Relaxed surfaces of CoPt2Sn3 (P63/mmc)

Miller indices refer to the conventional cell with roughly a = 4.1 Å, c = 16.0 Å. A slab's termination, or an adsorbate's site, needn't be the most stable one. Unless it was free, the lattice is the bulk crystal's, which may come from another functional.

A (10-10) slab (8 Co, 16 Pt and 24 Sn atoms), relaxed in r2SCAN:
48
Lattice="4.0397 0 0 0 16.1413 0 0 0 27.1077" pbc="T T F"
Sn 0 4.036 7.225
Sn 0 9.261 7.325
Sn 0 14.951 7.327
Co 2.02 0.049 8.318
Pt 2.02 2.616 8.341
Pt 2.02 5.456 8.342
Co 2.02 8.021 8.318
Pt 2.02 10.699 8.324
Pt 2.02 13.512 8.324
Sn 0 12.106 9.421
Sn 0 1.215 9.469
Sn 0 6.856 9.469
Sn 2.02 4.035 10.642
Sn 2.02 9.263 10.628
Sn 2.02 14.949 10.628
Co 0 0.014 11.797
Pt 0 2.614 11.81
Pt 0 5.456 11.81
Co 0 8.057 11.797
Pt 0 10.698 11.775
Pt 0 13.513 11.775
Sn 2.02 1.2 13.003
Sn 2.02 6.871 13.003
Sn 2.02 12.106 12.964
Sn 0 4.035 14.144
Sn 0 9.271 14.105
Sn 0 14.941 14.105
Pt 2.02 2.628 15.333
Pt 2.02 5.443 15.333
Co 2.02 8.084 15.311
Pt 2.02 10.685 15.297
Pt 2.02 13.527 15.297
Co 2.02 16.127 15.311
Sn 0 1.192 16.48
Sn 0 6.878 16.48
Sn 0 12.106 16.466
Sn 2.02 9.285 17.639
Sn 2.02 14.927 17.638
Sn 2.02 4.035 17.686
Pt 0 2.628 18.784
Pt 0 5.441 18.784
Co 0 8.12 18.789
Pt 0 10.686 18.766
Pt 0 13.526 18.766
Co 0 16.092 18.789
Sn 2.02 1.19 19.782
Sn 2.02 6.88 19.781
Sn 2.02 12.106 19.882

A (10-11) slab (12 Co, 24 Pt and 36 Sn atoms), relaxed in r2SCAN with the first 30 atoms held:
72
Lattice="8.0794 0 0 2.0198 16.5161 0 0 0 25.1071" pbc="T T F"
Sn 4.04 12.647 10.559
Sn 8.079 12.647 10.559
Pt 2.02 8.224 10.794
Pt 6.06 8.224 10.794
Sn 4.04 4.265 11.129
Sn 8.079 4.265 11.129
Pt 2.02 10.993 11.394
Pt 6.06 10.993 11.394
Sn 2.02 1.227 11.664
Sn 6.06 1.227 11.664
Co 2.02 13.552 11.948
Co 6.06 13.552 11.948
Sn 4.04 9.361 12.233
Sn 8.079 9.361 12.233
Pt 2.02 16.111 12.503
Pt 6.06 16.111 12.503
Sn 2.02 6.322 12.768
Sn 6.06 6.322 12.768
Pt 4.04 2.364 13.103
Pt 8.079 2.364 13.103
Sn 4.04 14.457 13.338
Sn 8.079 14.457 13.338
Co 4.04 4.923 13.658
Co 8.079 4.923 13.658
Sn 2.02 11.906 13.978
Sn 6.06 11.906 13.978
Pt 4.04 7.483 14.213
Pt 8.079 7.483 14.213
Sn 2.02 3.524 14.548
Sn 6.06 3.524 14.548
Sn 2.009 13.289 7.084
Sn 6.048 13.289 7.084
Pt 4.028 11.778 8.058
Pt 8.068 11.778 8.058
Sn 4.036 2.002 8.294
Sn 8.076 2.002 8.294
Co 4.03 14.404 8.382
Co 8.07 14.404 8.382
Sn 2.009 10.173 8.809
Sn 6.048 10.173 8.809
Pt 2.014 0.342 9.117
Pt 6.054 0.342 9.117
Sn 4.04 7.074 9.379
Sn 8.08 7.074 9.379
Pt 2.018 3.116 9.738
Pt 6.057 3.116 9.738
Sn 2.011 15.228 9.913
Sn 6.051 15.228 9.913
Co 2.02 5.665 10.12
Co 6.06 5.665 10.12
Pt 4.038 10.261 14.783
Pt 8.078 10.261 14.783
Sn 4.042 0.453 15.091
Sn 8.082 0.453 15.091
Co 4.041 12.723 15.53
Co 8.08 12.723 15.53
Sn 2.02 8.686 15.745
Sn 6.059 8.686 15.745
Pt 4.043 15.335 15.877
Pt 8.083 15.335 15.877
Sn 4.045 5.559 16.15
Sn 8.084 5.559 16.15
Pt 2.022 1.601 16.465
Pt 6.062 1.601 16.465
Sn 2.022 13.859 16.859
Sn 6.062 13.859 16.859
Co 2.023 4.062 17.244
Co 6.062 4.062 17.244
Pt 2.025 6.611 17.371
Pt 6.065 6.611 17.371
Sn 4.043 2.455 18.021
Sn 8.083 2.455 18.021

A (21-30) slab (16 Co, 32 Pt and 48 Sn atoms), relaxed in r2SCAN:
96
Lattice="10.688 0 0 0 16.1413 0 0 0 24.4176" pbc="T T F"
Sn 9.818 4.035 7.237
Sn 9.869 9.352 7.16
Sn 9.869 14.86 7.16
Co 7.565 8.075 7.517
Co 7.565 16.138 7.517
Pt 7.619 2.585 7.706
Pt 7.618 5.486 7.705
Pt 7.631 10.665 7.722
Pt 7.631 13.547 7.721
Sn 5.387 12.106 7.943
Sn 5.286 1.281 8.002
Sn 5.286 6.791 8.002
Sn 3.013 4.034 8.446
Sn 3.035 9.245 8.514
Sn 3.034 14.967 8.514
Co 0.764 0.044 8.719
Co 0.764 8.026 8.719
Pt 0.736 2.604 8.905
Pt 0.736 5.466 8.905
Pt 0.739 10.677 8.891
Pt 0.739 13.535 8.891
Sn 9.156 1.207 9.381
Sn 9.156 6.863 9.381
Sn 9.18 12.106 9.371
Sn 6.862 4.036 9.811
Sn 6.874 9.268 9.845
Sn 6.873 14.944 9.845
Co 4.607 0.009 10.184
Pt 4.567 2.631 10.23
Pt 4.566 5.44 10.229
Co 4.607 8.062 10.184
Pt 4.587 10.7 10.159
Pt 4.586 13.511 10.159
Sn 2.285 1.174 10.616
Sn 2.285 6.897 10.615
Sn 2.284 12.105 10.592
Sn 10.66 4.036 11.077
Sn 0.007 9.26 11.073
Sn 0.007 14.952 11.073
Co 8.41 -0.001 11.575
Pt 8.374 2.625 11.605
Pt 8.374 5.446 11.605
Co 8.41 8.071 11.575
Pt 8.418 10.688 11.595
Pt 8.418 13.524 11.595
Sn 6.071 1.197 12.027
Sn 6.071 6.873 12.027
Sn 6.096 12.106 11.969
Sn 3.828 4.036 12.449
Sn 3.853 9.268 12.391
Sn 3.853 14.944 12.391
Co 1.514 0.001 12.842
Pt 1.506 2.617 12.823
Pt 1.507 5.453 12.822
Co 1.515 8.07 12.842
Pt 1.551 10.696 12.813
Pt 1.551 13.516 12.813
Sn 9.917 1.189 13.344
Sn 9.918 6.881 13.344
Sn 9.953 12.106 13.341
Sn 7.641 4.034 13.826
Sn 7.64 9.245 13.802
Sn 7.64 14.967 13.802
Co 5.318 8.079 14.233
Pt 5.358 10.701 14.188
Pt 5.359 13.511 14.189
Co 5.318 16.133 14.233
Pt 5.338 2.63 14.258
Pt 5.338 5.441 14.258
Sn 3.051 1.197 14.573
Sn 3.051 6.873 14.572
Sn 3.063 12.106 14.607
Sn 0.745 4.035 15.047
Sn 0.769 9.278 15.036
Sn 0.768 14.933 15.037
Pt 9.186 2.606 15.526
Pt 9.186 5.464 15.526
Pt 9.189 10.675 15.513
Pt 9.189 13.537 15.513
Co 9.16 8.115 15.699
Co 9.16 16.097 15.698
Sn 6.89 1.175 15.904
Sn 6.89 6.896 15.904
Sn 6.912 12.105 15.971
Sn 4.639 9.352 16.416
Sn 4.638 14.861 16.416
Sn 4.538 4.035 16.474
Pt 2.294 2.595 16.696
Pt 2.294 5.477 16.696
Pt 2.306 10.655 16.712
Pt 2.306 13.557 16.712
Co 2.359 0.004 16.901
Co 2.36 8.067 16.901
Sn 0.107 12.106 17.18
Sn 0.056 1.281 17.257
Sn 0.055 6.789 17.258

A (11-20) slab (12 Co, 24 Pt and 36 Sn atoms), relaxed in r2SCAN:
72
Lattice="6.9969 0 0 0 16.1413 0 0 0 24.3792" pbc="T T F"
Co 0 0 7.103
Sn 2.324 1.24 7.147
Sn 4.745 4.034 7.098
Sn 2.323 6.831 7.148
Co 0 8.071 7.103
Sn 4.673 9.31 7.148
Sn 2.252 12.107 7.098
Sn 4.673 14.902 7.147
Pt 0.003 2.591 7.229
Pt 0.002 5.479 7.228
Pt 6.995 10.662 7.228
Pt 6.994 13.55 7.229
Co 3.498 0 9.086
Pt 3.497 2.638 9.126
Pt 3.497 5.433 9.126
Co 3.498 8.071 9.086
Pt 3.5 10.709 9.126
Pt 3.5 13.504 9.126
Sn 5.808 1.223 9.19
Sn 1.145 4.035 9.155
Sn 5.808 6.848 9.19
Sn 1.189 9.294 9.19
Sn 5.851 12.106 9.155
Sn 1.189 14.918 9.19
Co 0 0 11.181
Sn 2.357 1.182 11.156
Pt 0.016 2.618 11.199
Sn 4.672 4.035 11.164
Pt 0.016 5.452 11.199
Sn 2.357 6.888 11.155
Co 0 8.071 11.181
Sn 4.64 9.253 11.155
Pt 6.981 10.689 11.199
Sn 2.325 12.106 11.164
Pt 6.981 13.523 11.199
Sn 4.64 14.959 11.156
Co 3.498 0 13.198
Sn 5.855 1.182 13.224
Pt 3.515 2.618 13.18
Sn 1.174 4.035 13.215
Pt 3.515 5.453 13.18
Sn 5.855 6.889 13.224
Co 3.498 8.071 13.198
Sn 1.142 9.253 13.224
Pt 3.482 10.689 13.18
Sn 5.823 12.106 13.215
Pt 3.482 13.523 13.18
Sn 1.142 14.959 13.224
Sn 2.31 1.223 15.19
Sn 4.644 4.035 15.225
Sn 2.31 6.848 15.19
Sn 4.687 9.293 15.19
Sn 2.353 12.106 15.225
Sn 4.687 14.918 15.19
Co 0 0 15.294
Pt 6.995 2.638 15.253
Pt 6.995 5.433 15.253
Co 0 8.071 15.293
Pt 0.002 10.708 15.253
Pt 0.002 13.503 15.253
Sn 5.822 1.24 17.231
Pt 3.5 2.592 17.151
Pt 3.501 5.479 17.151
Sn 5.823 6.831 17.232
Sn 1.174 9.31 17.232
Pt 3.496 10.662 17.151
Pt 3.497 13.55 17.151
Sn 1.175 14.902 17.231
Co 3.498 0 17.276
Sn 1.247 4.036 17.281
Co 3.498 8.071 17.276
Sn 5.75 12.105 17.281
